Relaxed structures from a DFT study of CF adsorbed on bare TiN(100)

They can include metastable forms and reference structures, such as a clean host or a free molecule. Learned potentials proposed many of the starting structures, and made any amorphous part.

A slab (CFN52Ti52), relaxed in r2SCAN+rVV10 with the first 52 atoms held:
106
Lattice="10.77 0 0 0 10.77 0 0 0 23" pbc="T T F"
N 0 0 5
Ti 2.071 0.414 5
N 4.142 0.828 5
Ti 6.213 1.243 5
N 8.285 1.657 5
Ti 10.356 2.071 5
N 1.657 2.485 5
Ti 3.728 2.9 5
N 5.799 3.314 5
Ti 7.87 3.728 5
N 9.941 4.142 5
Ti 1.243 4.557 5
N 3.314 4.971 5
Ti 5.385 5.385 5
N 7.456 5.799 5
Ti 9.527 6.213 5
N 0.828 6.628 5
Ti 2.9 7.042 5
N 4.971 7.456 5
Ti 7.042 7.87 5
N 9.113 8.285 5
Ti 0.414 8.699 5
N 2.485 9.113 5
Ti 4.557 9.527 5
N 6.628 9.941 5
Ti 8.699 10.356 5
Ti 0 0 7.112
N 2.071 0.414 7.112
Ti 4.142 0.828 7.112
N 6.213 1.243 7.112
Ti 8.285 1.657 7.112
N 10.356 2.071 7.112
Ti 1.657 2.485 7.112
N 3.728 2.9 7.112
Ti 5.799 3.314 7.112
N 7.87 3.728 7.112
Ti 9.941 4.142 7.112
N 1.243 4.557 7.112
Ti 3.314 4.971 7.112
N 5.385 5.385 7.112
Ti 7.456 5.799 7.112
N 9.527 6.213 7.112
Ti 0.828 6.628 7.112
N 2.9 7.042 7.112
Ti 4.971 7.456 7.112
N 7.042 7.87 7.112
Ti 9.113 8.285 7.112
N 0.414 8.699 7.112
Ti 2.485 9.113 7.112
N 4.557 9.527 7.112
Ti 6.628 9.941 7.112
N 8.699 10.356 7.112
Ti 2.069 0.415 9.224
N 4.141 0.827 9.238
Ti 6.214 1.246 9.216
N 8.287 1.646 9.246
Ti 10.354 2.065 9.227
N 1.653 2.485 9.238
Ti 3.723 2.901 9.224
N 5.796 3.317 9.239
Ti 7.872 3.726 9.216
N 9.938 4.149 9.247
Ti 1.237 4.556 9.23
N 3.311 4.973 9.24
Ti 5.387 5.394 9.223
Ti 9.514 6.248 9.225
N 0.824 6.629 9.242
Ti 2.898 7.042 9.214
Ti 7.062 7.873 9.22
N 9.121 8.286 9.243
Ti 0.38 8.693 9.217
N 2.482 9.113 9.244
Ti 4.571 9.52 9.215
Ti 8.698 10.319 9.227
N 10.767 10.766 9.24
N 7.459 5.789 9.261
N 4.965 7.454 9.259
N 6.626 9.95 9.26
N 7.065 7.872 11.124
Ti 4.135 0.829 11.226
Ti 8.285 1.667 11.232
Ti 1.652 2.484 11.232
Ti 5.792 3.311 11.228
Ti 9.949 4.13 11.234
Ti 3.303 4.974 11.229
Ti 0.813 6.644 11.231
Ti 2.498 9.114 11.226
Ti 0.002 10.754 11.23
N 5.371 5.363 11.347
Ti 7.464 5.776 11.319
Ti 4.972 7.456 11.342
N 0.433 8.705 11.321
N 4.537 9.539 11.348
Ti 6.623 9.962 11.32
N 2.068 0.413 11.376
N 6.214 1.234 11.385
N 10.352 2.07 11.381
N 3.724 2.899 11.379
N 7.868 3.733 11.387
N 1.237 4.557 11.382
N 9.529 6.225 11.357
N 2.904 7.044 11.382
N 8.7 10.348 11.357
Ti 9.104 8.286 11.755
C 6.888 7.842 12.458
F 9.607 8.384 13.492

A slab (CFN52Ti52), relaxed in rev-vdW-DF2 with the first 52 atoms held:
106
Lattice="10.7851 0 0 0 10.7851 0 0 0 23.0322" pbc="T T F"
N 0 0 5.007
Ti 2.074 0.415 5.007
N 4.148 0.829 5.007
Ti 6.222 1.245 5.007
N 8.297 1.659 5.007
Ti 10.37 2.074 5.007
N 1.659 2.489 5.007
Ti 3.733 2.904 5.007
N 5.807 3.319 5.007
Ti 7.881 3.733 5.007
N 9.955 4.148 5.007
Ti 1.245 4.563 5.007
N 3.319 4.978 5.007
Ti 5.393 5.393 5.007
N 7.466 5.807 5.007
Ti 9.54 6.222 5.007
N 0.829 6.637 5.007
Ti 2.904 7.052 5.007
N 4.978 7.466 5.007
Ti 7.052 7.881 5.007
N 9.126 8.297 5.007
Ti 0.415 8.711 5.007
N 2.489 9.126 5.007
Ti 4.563 9.54 5.007
N 6.637 9.955 5.007
Ti 8.711 10.37 5.007
Ti 0 0 7.122
N 2.074 0.415 7.122
Ti 4.148 0.829 7.122
N 6.222 1.245 7.122
Ti 8.297 1.659 7.122
N 10.37 2.074 7.122
Ti 1.659 2.489 7.122
N 3.733 2.904 7.122
Ti 5.807 3.319 7.122
N 7.881 3.733 7.122
Ti 9.955 4.148 7.122
N 1.245 4.563 7.122
Ti 3.319 4.978 7.122
N 5.393 5.393 7.122
Ti 7.466 5.807 7.122
N 9.54 6.222 7.122
Ti 0.829 6.637 7.122
N 2.904 7.052 7.122
Ti 4.978 7.466 7.122
N 7.052 7.881 7.122
Ti 9.126 8.297 7.122
N 0.415 8.711 7.122
Ti 2.489 9.126 7.122
N 4.563 9.54 7.122
Ti 6.637 9.955 7.122
N 8.711 10.37 7.122
N -0.001 0.002 9.247
Ti 2.066 0.42 9.224
N 4.147 0.83 9.25
Ti 6.228 1.24 9.229
N 8.298 1.657 9.247
Ti 10.373 2.067 9.226
Ti 3.733 2.918 9.24
Ti 7.876 3.734 9.238
N 9.96 4.147 9.248
Ti 1.247 4.562 9.215
Ti 9.536 6.223 9.227
N 0.827 6.641 9.246
Ti 2.914 7.048 9.225
Ti 7.041 7.874 9.238
N 9.122 8.295 9.247
Ti 0.409 8.724 9.221
N 2.485 9.128 9.247
Ti 4.557 9.539 9.217
Ti 8.717 10.369 9.224
N 1.661 2.492 9.253
N 5.808 3.314 9.255
N 3.314 4.979 9.279
Ti 5.374 5.405 9.277
N 7.467 5.806 9.254
N 4.977 7.471 9.279
N 6.637 9.953 9.252
Ti 0.001 0.002 11.243
Ti 4.133 0.818 11.241
Ti 8.316 1.657 11.241
Ti 1.661 2.48 11.246
Ti 5.838 3.199 11.245
Ti 9.97 4.138 11.24
Ti 7.585 5.81 11.244
Ti 0.805 6.652 11.233
Ti 9.121 8.309 11.24
Ti 2.471 9.132 11.233
Ti 6.641 9.969 11.245
Ti 3.236 4.971 11.341
N 2.849 7.088 11.314
Ti 4.968 7.548 11.343
N 2.068 0.422 11.393
N 6.23 1.224 11.404
N 10.373 2.071 11.393
N 3.741 2.901 11.399
N 7.888 3.726 11.393
N 1.241 4.563 11.407
N 5.428 5.368 11.356
N 9.555 6.228 11.406
N 7.057 7.875 11.397
N 0.41 8.723 11.385
N 4.553 9.543 11.41
N 8.717 10.368 11.39
C 4.888 5.73 12.57
F 5.659 5.211 13.656

A slab (CFN52Ti52), relaxed in vdW-DF2 with the first 52 atoms held:
106
Lattice="11.0371 0 0 0 11.0371 0 0 0 23.5704" pbc="T T F"
N 0 0 5.124
Ti 2.122 0.424 5.124
N 4.245 0.849 5.124
Ti 6.367 1.274 5.124
N 8.491 1.698 5.124
Ti 10.613 2.122 5.124
N 1.698 2.547 5.124
Ti 3.821 2.972 5.124
N 5.943 3.396 5.124
Ti 8.065 3.821 5.124
N 10.188 4.245 5.124
Ti 1.274 4.67 5.124
N 3.396 5.094 5.124
Ti 5.519 5.519 5.124
N 7.641 5.943 5.124
Ti 9.763 6.367 5.124
N 0.849 6.792 5.124
Ti 2.972 7.217 5.124
N 5.094 7.641 5.124
Ti 7.217 8.065 5.124
N 9.339 8.491 5.124
Ti 0.424 8.915 5.124
N 2.547 9.339 5.124
Ti 4.67 9.763 5.124
N 6.792 10.188 5.124
Ti 8.915 10.613 5.124
Ti 0 0 7.288
N 2.122 0.424 7.288
Ti 4.245 0.849 7.288
N 6.367 1.274 7.288
Ti 8.491 1.698 7.288
N 10.613 2.122 7.288
Ti 1.698 2.547 7.288
N 3.821 2.972 7.288
Ti 5.943 3.396 7.288
N 8.065 3.821 7.288
Ti 10.188 4.245 7.288
N 1.274 4.67 7.288
Ti 3.396 5.094 7.288
N 5.519 5.519 7.288
Ti 7.641 5.943 7.288
N 9.763 6.367 7.288
Ti 0.849 6.792 7.288
N 2.972 7.217 7.288
Ti 5.094 7.641 7.288
N 7.217 8.065 7.288
Ti 9.339 8.491 7.288
N 0.424 8.915 7.288
Ti 2.547 9.339 7.288
N 4.67 9.763 7.288
Ti 6.792 10.188 7.288
N 8.915 10.613 7.288
Ti 2.113 0.429 9.437
Ti 6.374 1.27 9.444
Ti 10.616 2.113 9.44
Ti 1.279 4.668 9.428
Ti 9.757 6.369 9.442
Ti 0.418 8.929 9.435
Ti 4.663 9.759 9.432
Ti 8.922 10.612 9.438
N 0 0.002 9.471
N 4.243 0.848 9.479
N 8.492 1.696 9.473
N 1.701 2.549 9.479
Ti 3.824 2.991 9.462
N 5.944 3.39 9.485
Ti 8.057 3.823 9.457
N 10.194 4.243 9.475
N 3.39 5.094 9.505
Ti 5.495 5.534 9.509
N 7.643 5.941 9.484
N 0.844 6.796 9.472
Ti 2.987 7.209 9.452
N 5.095 7.647 9.506
Ti 7.202 8.054 9.459
N 9.334 8.49 9.474
N 2.543 9.341 9.472
N 6.792 10.186 9.479
Ti 0.002 0.001 11.512
Ti 4.221 0.83 11.511
Ti 8.522 1.698 11.511
Ti 1.7 2.53 11.516
Ti 5.979 3.251 11.522
Ti 10.214 4.228 11.509
Ti 7.787 5.938 11.521
Ti 0.812 6.813 11.5
Ti 9.328 8.513 11.509
Ti 2.521 9.34 11.501
Ti 6.8 10.217 11.515
N 2.115 0.43 11.649
N 10.617 2.117 11.649
N 8.075 3.812 11.647
Ti 3.289 5.079 11.622
N 5.553 5.495 11.62
N 2.905 7.258 11.565
Ti 5.101 7.75 11.624
N 0.418 8.928 11.64
N 8.922 10.611 11.646
N 6.377 1.254 11.664
N 3.827 2.968 11.655
N 1.271 4.668 11.669
N 9.777 6.374 11.666
N 7.22 8.062 11.654
N 4.659 9.765 11.672
C 5.011 5.861 12.818
F 5.82 5.317 13.942

A slab (CFN52Ti52), relaxed in RPBE with the first 52 atoms held:
106
Lattice="10.896 0 0 0 10.896 0 0 0 23.2691" pbc="T T F"
N 0 0 5.058
Ti 2.095 0.419 5.058
N 4.191 0.838 5.058
Ti 6.286 1.258 5.058
N 8.382 1.676 5.058
Ti 10.477 2.095 5.058
N 1.676 2.514 5.058
Ti 3.772 2.934 5.058
N 5.867 3.353 5.058
Ti 7.962 3.772 5.058
N 10.057 4.191 5.058
Ti 1.258 4.61 5.058
N 3.353 5.029 5.058
Ti 5.448 5.448 5.058
N 7.543 5.867 5.058
Ti 9.639 6.286 5.058
N 0.838 6.706 5.058
Ti 2.934 7.124 5.058
N 5.029 7.543 5.058
Ti 7.124 7.962 5.058
N 9.22 8.382 5.058
Ti 0.419 8.801 5.058
N 2.514 9.22 5.058
Ti 4.61 9.639 5.058
N 6.706 10.057 5.058
Ti 8.801 10.477 5.058
Ti 0 0 7.195
N 2.095 0.419 7.195
Ti 4.191 0.838 7.195
N 6.286 1.258 7.195
Ti 8.382 1.676 7.195
N 10.477 2.095 7.195
Ti 1.676 2.514 7.195
N 3.772 2.934 7.195
Ti 5.867 3.353 7.195
N 7.962 3.772 7.195
Ti 10.057 4.191 7.195
N 1.258 4.61 7.195
Ti 3.353 5.029 7.195
N 5.448 5.448 7.195
Ti 7.543 5.867 7.195
N 9.639 6.286 7.195
Ti 0.838 6.706 7.195
N 2.934 7.124 7.195
Ti 5.029 7.543 7.195
N 7.124 7.962 7.195
Ti 9.22 8.382 7.195
N 0.419 8.801 7.195
Ti 2.514 9.22 7.195
N 4.61 9.639 7.195
Ti 6.706 10.057 7.195
N 8.801 10.477 7.195
N -0.001 0.002 9.337
Ti 2.086 0.425 9.321
N 4.189 0.838 9.343
Ti 6.293 1.254 9.327
N 8.384 1.674 9.338
Ti 10.481 2.087 9.323
N 1.679 2.517 9.345
Ti 3.773 2.949 9.34
Ti 7.957 3.772 9.336
N 10.064 4.189 9.34
Ti 1.262 4.608 9.311
N 7.543 5.865 9.35
Ti 9.633 6.287 9.325
N 0.834 6.709 9.338
Ti 2.944 7.121 9.325
Ti 7.113 7.954 9.338
N 9.215 8.381 9.339
Ti 0.412 8.816 9.317
N 2.51 9.222 9.338
Ti 4.603 9.635 9.314
N 6.705 10.055 9.345
Ti 8.808 10.475 9.32
N 5.868 3.348 9.351
N 3.349 5.031 9.378
Ti 5.428 5.461 9.386
N 5.028 7.547 9.379
Ti 0 0.002 11.348
Ti 4.173 0.823 11.347
Ti 8.406 1.675 11.346
Ti 10.077 4.177 11.345
Ti 0.806 6.724 11.338
Ti 9.212 8.399 11.346
Ti 2.491 9.225 11.337
Ti 1.679 2.503 11.353
Ti 5.902 3.219 11.353
Ti 7.676 5.865 11.352
N 2.866 7.167 11.43
Ti 6.71 10.078 11.353
N 2.088 0.427 11.518
N 6.295 1.235 11.53
N 10.481 2.091 11.517
N 3.779 2.928 11.523
N 7.972 3.762 11.515
N 1.254 4.61 11.534
Ti 3.26 5.024 11.457
N 5.492 5.419 11.502
N 9.653 6.293 11.532
Ti 5.022 7.635 11.459
N 7.13 7.958 11.521
N 0.412 8.814 11.509
N 4.599 9.641 11.537
N 8.807 10.475 11.515
C 4.911 5.81 12.695
F 5.637 5.324 13.839

A slab (CFN52Ti52), relaxed in rev-vdW-DF2 with the first 52 atoms held:
106
Lattice="10.7851 0 0 0 10.7851 0 0 0 23.0322" pbc="T T F"
N 0 0 5.007
Ti 2.074 0.415 5.007
N 4.148 0.829 5.007
Ti 6.222 1.245 5.007
N 8.297 1.659 5.007
Ti 10.37 2.074 5.007
N 1.659 2.489 5.007
Ti 3.733 2.904 5.007
N 5.807 3.319 5.007
Ti 7.881 3.733 5.007
N 9.955 4.148 5.007
Ti 1.245 4.563 5.007
N 3.319 4.978 5.007
Ti 5.393 5.393 5.007
N 7.466 5.807 5.007
Ti 9.54 6.222 5.007
N 0.829 6.637 5.007
Ti 2.904 7.052 5.007
N 4.978 7.466 5.007
Ti 7.052 7.881 5.007
N 9.126 8.297 5.007
Ti 0.415 8.711 5.007
N 2.489 9.126 5.007
Ti 4.563 9.54 5.007
N 6.637 9.955 5.007
Ti 8.711 10.37 5.007
Ti 0 0 7.122
N 2.074 0.415 7.122
Ti 4.148 0.829 7.122
N 6.222 1.245 7.122
Ti 8.297 1.659 7.122
N 10.37 2.074 7.122
Ti 1.659 2.489 7.122
N 3.733 2.904 7.122
Ti 5.807 3.319 7.122
N 7.881 3.733 7.122
Ti 9.955 4.148 7.122
N 1.245 4.563 7.122
Ti 3.319 4.978 7.122
N 5.393 5.393 7.122
Ti 7.466 5.807 7.122
N 9.54 6.222 7.122
Ti 0.829 6.637 7.122
N 2.904 7.052 7.122
Ti 4.978 7.466 7.122
N 7.052 7.881 7.122
Ti 9.126 8.297 7.122
N 0.415 8.711 7.122
Ti 2.489 9.126 7.122
N 4.563 9.54 7.122
Ti 6.637 9.955 7.122
N 8.711 10.37 7.122
Ti 2.047 0.418 9.226
Ti 6.224 1.245 9.221
Ti 10.382 2.046 9.227
N 1.659 2.488 9.25
Ti 3.728 2.902 9.23
N 5.807 3.319 9.25
Ti 7.886 3.733 9.221
Ti 1.245 4.553 9.227
Ti 5.396 5.399 9.237
Ti 9.534 6.23 9.233
Ti 2.9 7.047 9.223
Ti 0.413 8.743 9.218
Ti 4.564 9.538 9.233
Ti 8.734 10.367 9.235
N 0 0 9.286
N 4.143 0.829 9.252
N 8.3 1.657 9.252
N 9.956 4.143 9.253
N 3.318 4.977 9.25
N 7.469 5.797 9.268
N 0.827 6.641 9.252
N 4.964 7.465 9.269
Ti 7.05 7.885 9.27
N 9.138 8.3 9.269
N 2.488 9.128 9.252
N 6.639 9.969 9.273
Ti 4.148 0.832 11.238
Ti 8.304 1.664 11.242
Ti 1.659 2.489 11.244
Ti 5.799 3.309 11.241
Ti 9.964 4.157 11.238
Ti 3.317 4.968 11.243
Ti 0.838 6.621 11.237
N 7.05 7.88 11.19
Ti 2.478 9.136 11.242
Ti 7.477 5.741 11.316
Ti 4.91 7.46 11.319
Ti 9.192 8.309 11.314
Ti 6.619 10.015 11.319
N 2.084 0.423 11.354
N 6.222 1.242 11.399
N 10.369 2.087 11.357
N 3.731 2.902 11.39
N 7.883 3.739 11.396
N 1.244 4.559 11.392
N 5.387 5.382 11.382
N 9.551 6.219 11.381
N 2.905 7.05 11.397
N 0.414 8.703 11.366
N 4.55 9.547 11.381
N 8.709 10.377 11.353
Ti 10.783 0.018 11.552
C 7.036 7.889 12.503
F 0.019 0.022 13.377

A slab (CFN52Ti52), relaxed in vdW-DF2 with the first 52 atoms held:
106
Lattice="11.0371 0 0 0 11.0371 0 0 0 23.5704" pbc="T T F"
N 0 0 5.124
Ti 2.122 0.424 5.124
N 4.245 0.849 5.124
Ti 6.367 1.274 5.124
N 8.491 1.698 5.124
Ti 10.613 2.122 5.124
N 1.698 2.547 5.124
Ti 3.821 2.972 5.124
N 5.943 3.396 5.124
Ti 8.065 3.821 5.124
N 10.188 4.245 5.124
Ti 1.274 4.67 5.124
N 3.396 5.094 5.124
Ti 5.519 5.519 5.124
N 7.641 5.943 5.124
Ti 9.763 6.367 5.124
N 0.849 6.792 5.124
Ti 2.972 7.217 5.124
N 5.094 7.641 5.124
Ti 7.217 8.065 5.124
N 9.339 8.491 5.124
Ti 0.424 8.915 5.124
N 2.547 9.339 5.124
Ti 4.67 9.763 5.124
N 6.792 10.188 5.124
Ti 8.915 10.613 5.124
Ti 0 0 7.288
N 2.122 0.424 7.288
Ti 4.245 0.849 7.288
N 6.367 1.274 7.288
Ti 8.491 1.698 7.288
N 10.613 2.122 7.288
Ti 1.698 2.547 7.288
N 3.821 2.972 7.288
Ti 5.943 3.396 7.288
N 8.065 3.821 7.288
Ti 10.188 4.245 7.288
N 1.274 4.67 7.288
Ti 3.396 5.094 7.288
N 5.519 5.519 7.288
Ti 7.641 5.943 7.288
N 9.763 6.367 7.288
Ti 0.849 6.792 7.288
N 2.972 7.217 7.288
Ti 5.094 7.641 7.288
N 7.217 8.065 7.288
Ti 9.339 8.491 7.288
N 0.424 8.915 7.288
Ti 2.547 9.339 7.288
N 4.67 9.763 7.288
Ti 6.792 10.188 7.288
N 8.915 10.613 7.288
Ti 2.084 0.43 9.441
Ti 6.371 1.269 9.435
Ti 10.629 2.083 9.442
Ti 3.812 2.969 9.441
Ti 8.073 3.824 9.436
Ti 1.273 4.653 9.438
Ti 2.971 7.21 9.438
Ti 0.419 8.96 9.434
N 11.036 0 9.495
N 4.239 0.847 9.478
N 8.494 1.698 9.478
N 1.698 2.546 9.472
N 5.943 3.393 9.476
N 10.19 4.24 9.479
N 3.396 5.092 9.475
Ti 5.526 5.532 9.459
N 7.644 5.933 9.492
Ti 9.751 6.383 9.455
N 0.849 6.796 9.479
N 5.08 7.641 9.492
Ti 7.213 8.07 9.542
N 9.353 8.494 9.493
N 2.545 9.342 9.476
Ti 4.674 9.758 9.455
N 6.795 10.202 9.497
Ti 8.944 10.605 9.463
Ti 4.234 0.851 11.505
Ti 8.507 1.715 11.509
Ti 1.699 2.546 11.511
Ti 5.925 3.372 11.509
Ti 10.211 4.258 11.505
Ti 3.396 5.069 11.51
Ti 0.872 6.764 11.504
N 7.214 8.065 11.522
Ti 2.519 9.363 11.508
N 2.128 0.435 11.612
N 10.614 2.132 11.616
N 3.816 2.97 11.645
N 1.274 4.664 11.647
N 5.514 5.508 11.639
Ti 7.655 5.82 11.584
N 9.773 6.364 11.642
Ti 4.97 7.631 11.587
Ti 9.467 8.511 11.578
N 0.43 8.914 11.629
N 4.657 9.771 11.639
Ti 6.765 10.303 11.587
N 8.918 10.62 11.618
N 6.363 1.276 11.66
N 8.07 3.82 11.656
N 2.968 7.212 11.657
Ti 11.031 0.039 11.877
C 7.187 8.074 12.809
F 0.023 0.036 13.723

A slab (CFN52Ti52), relaxed in RPBE with the first 52 atoms held:
106
Lattice="10.896 0 0 0 10.896 0 0 0 23.2691" pbc="T T F"
N 0 0 5.058
Ti 2.095 0.419 5.058
N 4.191 0.838 5.058
Ti 6.286 1.258 5.058
N 8.382 1.676 5.058
Ti 10.477 2.095 5.058
N 1.676 2.514 5.058
Ti 3.772 2.934 5.058
N 5.867 3.353 5.058
Ti 7.962 3.772 5.058
N 10.057 4.191 5.058
Ti 1.258 4.61 5.058
N 3.353 5.029 5.058
Ti 5.448 5.448 5.058
N 7.543 5.867 5.058
Ti 9.639 6.286 5.058
N 0.838 6.706 5.058
Ti 2.934 7.124 5.058
N 5.029 7.543 5.058
Ti 7.124 7.962 5.058
N 9.22 8.382 5.058
Ti 0.419 8.801 5.058
N 2.514 9.22 5.058
Ti 4.61 9.639 5.058
N 6.706 10.057 5.058
Ti 8.801 10.477 5.058
Ti 0 0 7.195
N 2.095 0.419 7.195
Ti 4.191 0.838 7.195
N 6.286 1.258 7.195
Ti 8.382 1.676 7.195
N 10.477 2.095 7.195
Ti 1.676 2.514 7.195
N 3.772 2.934 7.195
Ti 5.867 3.353 7.195
N 7.962 3.772 7.195
Ti 10.057 4.191 7.195
N 1.258 4.61 7.195
Ti 3.353 5.029 7.195
N 5.448 5.448 7.195
Ti 7.543 5.867 7.195
N 9.639 6.286 7.195
Ti 0.838 6.706 7.195
N 2.934 7.124 7.195
Ti 5.029 7.543 7.195
N 7.124 7.962 7.195
Ti 9.22 8.382 7.195
N 0.419 8.801 7.195
Ti 2.514 9.22 7.195
N 4.61 9.639 7.195
Ti 6.706 10.057 7.195
N 8.801 10.477 7.195
Ti 2.064 0.424 9.324
N 4.184 0.837 9.344
Ti 6.288 1.256 9.319
N 8.386 1.675 9.345
Ti 10.49 2.063 9.325
N 1.675 2.513 9.341
Ti 3.765 2.932 9.327
N 5.867 3.351 9.342
Ti 7.969 3.771 9.319
N 10.059 4.185 9.345
Ti 1.257 4.596 9.325
N 3.352 5.028 9.341
Ti 5.452 5.456 9.336
Ti 9.631 6.296 9.333
N 0.836 6.709 9.344
Ti 2.931 7.118 9.32
Ti 0.416 8.838 9.316
N 2.513 9.223 9.344
Ti 4.61 9.636 9.332
Ti 8.827 10.474 9.336
N 0 0 9.379
N 7.546 5.856 9.363
N 5.015 7.543 9.364
Ti 7.122 7.966 9.388
N 9.234 8.386 9.365
N 6.707 10.072 9.368
Ti 4.188 0.84 11.343
Ti 8.391 1.685 11.349
Ti 5.856 3.339 11.347
Ti 10.07 4.202 11.344
Ti 3.353 5.015 11.349
Ti 0.851 6.684 11.343
N 7.122 7.962 11.322
Ti 2.499 9.234 11.348
Ti 1.677 2.515 11.351
Ti 7.554 5.78 11.423
Ti 4.943 7.536 11.427
Ti 9.309 8.396 11.421
Ti 6.682 10.136 11.426
N 2.107 0.429 11.477
N 6.284 1.256 11.525
N 10.476 2.11 11.48
N 3.769 2.932 11.514
N 7.965 3.776 11.522
N 1.258 4.605 11.516
N 5.442 5.435 11.507
N 9.65 6.282 11.508
N 2.934 7.121 11.522
N 0.42 8.792 11.49
N 4.594 9.646 11.505
N 8.799 10.485 11.479
Ti 10.893 0.027 11.688
C 7.095 7.97 12.636
F 0.022 0.029 13.527
